Relaxed structures: NiAl(110) on TaN-ended TaN(10−11) (tungsten carbide structure)

The metal film is strained to fit the substrate, and the learned potential PET-MAD placed it. DFT then relaxed the substrate's upper half and the film's two nearest planes, with the rest of the film rigid.

The substrate's slab alone (20 N and 20 Ta atoms), relaxed in r2SCAN+rVV10:
40
Lattice="5.153 -2.7372 0 6.1273 5.4745 0 0 0 27.0867" pbc="T T F"
Ta 2.231 0.85 5.5
Ta 6.339 0.85 5.5
Ta 5.294 3.588 5.5
Ta 9.403 3.588 5.5
N 0.232 0.087 5.837
N 4.34 0.087 5.837
N 3.295 2.825 5.837
N 7.404 2.825 5.837
Ta 5.299 -1.114 7.373
Ta 4.254 1.623 7.373
Ta 8.363 1.623 7.373
Ta 7.318 4.36 7.373
N 2.211 0.843 7.664
N 6.319 0.843 7.664
N 5.274 3.58 7.664
N 9.383 3.58 7.664
Ta 3.204 -0.345 9.279
Ta 7.313 -0.345 9.279
Ta 6.268 2.392 9.279
Ta 10.377 2.392 9.279
N 5.259 -1.129 9.596
N 4.214 1.608 9.596
N 8.322 1.608 9.596
N 7.278 4.346 9.596
Ta 1.105 0.423 11.195
Ta 5.213 0.423 11.195
Ta 4.169 3.16 11.195
Ta 8.277 3.161 11.195
N 3.166 -0.358 11.507
N 7.274 -0.358 11.507
N 6.229 2.38 11.507
N 10.338 2.38 11.507
Ta 4.241 -1.514 13.068
Ta 3.196 1.223 13.068
Ta 7.305 1.223 13.068
Ta 6.26 3.961 13.068
N 0.96 0.37 13.331
N 5.068 0.37 13.331
N 4.024 3.107 13.331
N 8.132 3.107 13.331

The strained film alone (16 Al and 16 Ni atoms), relaxed in r2SCAN+rVV10:
32
Lattice="5.153 -2.7372 0 6.1273 5.4745 0 0 0 27.0867" pbc="T T F"
Al 5.66 0.262 15.517
Al 3.083 1.631 15.517
Al 10.012 2.315 15.517
Al 7.435 3.684 15.517
Ni 3.484 -0.764 15.759
Ni 0.908 0.604 15.759
Ni 7.836 1.289 15.759
Ni 5.26 2.657 15.759
Al 4.772 -1.45 17.64
Al 2.195 -0.081 17.64
Al 6.547 1.972 17.64
Al 3.971 3.34 17.64
Ni 6.948 -0.423 17.678
Ni 4.372 0.945 17.678
Ni 8.723 2.998 17.678
Ni 6.147 4.367 17.678
Ni 3.484 -0.766 19.66
Al 5.66 0.261 19.66
Ni 0.907 0.603 19.66
Ni 7.836 1.287 19.66
Al 3.083 1.629 19.66
Al 10.012 2.314 19.66
Ni 5.259 2.656 19.66
Al 7.435 3.682 19.66
Al 4.772 -1.45 21.68
Ni 6.948 -0.424 21.68
Al 2.196 -0.081 21.68
Ni 4.372 0.945 21.68
Al 6.548 1.972 21.68
Ni 8.724 2.998 21.68
Al 3.971 3.34 21.68
Ni 6.147 4.367 21.68
